Relaxed point defects in BeSiAs2 (P-4m2)

Each is one defect in a periodic cell, named by the atoms that it adds and removes. Nearby atoms may have rearranged, and its site needn't be the most stable one. Unless it was free, the lattice is the bulk crystal's, which may come from another functional.

One interstitial H atom (As24Be12HSi12, charge +1), loosely relaxed in r2SCAN:
49
Lattice="-3.7659 -7.5318 -5.3269 3.7659 -7.5318 5.3269 -7.5318 3.7659 5.3269" pbc="T T T"
H -3.794 -6.995 -4.143
Si -5.764 -5.589 -2.586
Si -1.834 -5.587 -2.586
As -1.929 -11.277 -1.271
As -5.671 -7.505 -1.225
As -1.905 -7.51 -1.225
As -5.695 -3.696 -1.196
As -1.899 -3.699 -1.198
Be -3.785 -7.497 -0.002
Be -0.013 -7.542 -0.011
Be -7.573 -3.725 0.027
Be -3.794 -3.733 0.01
As -3.786 -9.386 1.195
As -0.033 -9.445 1.208
As -7.554 -5.618 1.206
As -3.789 -5.618 1.207
As -0.034 -5.648 1.194
As -0.022 -1.894 1.221
As -7.561 -1.839 1.225
As -3.797 -1.849 1.212
As -0.036 -12.992 1.38
Si -5.673 -9.38 2.619
Si 1.861 -9.4 2.632
Si -9.421 -5.611 2.647
Si -5.669 -5.617 2.642
Si -1.907 -5.619 2.645
Si -1.919 -9.38 2.653
Si -5.669 -1.851 2.658
Si -1.921 -1.848 2.652
As 1.819 -7.5 4.047
As -5.643 -11.262 4.053
As -5.653 -7.51 4.061
As -1.905 -7.496 4.083
As -5.673 -3.741 4.08
As -1.903 -3.734 4.076
As -5.668 0.034 4.084
Be -7.556 -7.506 5.204
Be -3.786 -7.502 5.316
Be -0.03 -7.505 5.325
Be -3.787 -3.738 5.301
Be -0.024 -3.733 5.311
Be -7.538 0.001 5.315
Be -3.794 0.029 5.321
As -3.793 -5.615 6.523
As -0.028 -5.615 6.529
As -3.792 -1.859 6.517
Si -5.677 -1.852 7.94
Si -1.913 -5.631 7.961
Be -3.796 -3.935 10.424

One interstitial H atom (As24Be12HSi12, charge -1), loosely relaxed in r2SCAN:
49
Lattice="-3.7659 -7.5318 -5.3269 3.7659 -7.5318 5.3269 -7.5318 3.7659 5.3269" pbc="T T T"
Si -5.65 -5.799 -2.721
As -5.63 -3.814 -1.31
As -1.863 -11.311 -1.227
As -1.862 -7.535 -1.228
As -1.857 -3.771 -1.233
As -5.635 -7.502 -1.088
Be -7.539 -7.526 0.044
Be -3.724 -7.525 0.038
Be -11.234 -3.795 -0.024
Be -7.488 -3.771 -0.036
Be -3.774 -3.786 -0.041
As 0.038 -13.219 1.209
As -3.739 -9.428 1.197
As 0.014 -9.433 1.214
As 0.019 -5.668 1.221
As -7.511 -5.633 1.23
As -3.73 -5.639 1.215
As -7.526 -1.89 1.205
As -3.828 -1.898 1.167
As 0.097 -1.906 1.188
H -1.87 -0.124 1.681
Si -1.87 -1.521 2.469
Si -5.617 -9.416 2.633
Si -5.612 -5.646 2.649
Si -5.643 -1.895 2.638
Si -1.872 -9.433 2.657
Si -9.381 -5.659 2.666
Si -1.864 -5.586 2.678
Si -9.396 -1.889 2.653
As -1.86 -3.645 3.976
As -5.613 -11.299 4.059
As 1.9 -7.551 4.098
As -5.631 -7.537 4.081
As -1.883 -7.516 4.052
As -5.63 -3.766 4.091
As -5.627 -0.005 4.074
Be -7.509 -7.556 5.33
Be -3.743 -7.534 5.314
Be -0.027 -7.547 5.297
Be -7.507 -3.782 5.33
Be -3.702 -3.758 5.27
Be -0.027 -3.764 5.275
Be -7.494 -0.027 5.324
As -0.021 -5.656 6.501
As -3.75 -5.636 6.517
As -3.756 -1.898 6.543
Si -5.627 -5.654 7.974
Si -1.867 -5.652 7.956
Si -5.631 -1.901 7.99

One interstitial H atom (As24Be12HSi12, atomic moments summing to 0.5 μB), loosely relaxed in r2SCAN:
49
Lattice="-3.7659 -7.5318 -5.3269 3.7659 -7.5318 5.3269 -7.5318 3.7659 5.3269" pbc="T T T"
Si -5.64 -5.661 -2.664
As -5.637 -3.737 -1.266
As -1.851 -11.319 -1.23
As -1.861 -7.541 -1.237
As -1.858 -3.772 -1.237
As -5.632 -7.449 -1.115
Be -7.534 -7.537 0.027
Be -3.722 -7.536 0.021
Be -11.244 -3.795 -0.022
Be -7.505 -3.767 -0.023
Be -3.766 -3.789 -0.041
As 0.016 -13.218 1.227
As -3.739 -9.421 1.206
As 0.02 -9.437 1.211
As 0.025 -5.674 1.212
As -7.505 -5.639 1.218
As -3.748 -5.641 1.209
As -7.533 -1.889 1.209
As -3.845 -1.911 1.169
As 0.109 -1.928 1.178
H -1.869 -0.198 1.645
Si -1.866 -1.516 2.445
Si -5.62 -9.418 2.64
Si -1.863 -9.396 2.644
Si -1.863 -5.594 2.644
Si -5.657 -1.904 2.649
Si -9.375 -5.668 2.664
Si -5.623 -5.656 2.65
Si -9.403 -1.891 2.659
As -1.863 -3.694 4.037
As -5.616 -11.3 4.062
As 1.901 -7.56 4.093
As -5.631 -7.54 4.082
As -1.883 -7.494 4.062
As -5.641 -3.776 4.092
As -5.623 -0.01 4.076
Be -7.509 -7.562 5.327
Be -0.016 -7.554 5.276
Be -3.747 -7.538 5.305
Be -7.514 -3.792 5.326
Be 0.01 -3.754 5.275
Be -3.732 -3.749 5.277
Be -7.494 -0.038 5.311
As -3.743 -5.652 6.518
As 0.008 -5.672 6.524
As -3.753 -1.895 6.545
Si -5.624 -5.659 7.97
Si -1.866 -5.656 7.964
Si -5.629 -1.904 7.987
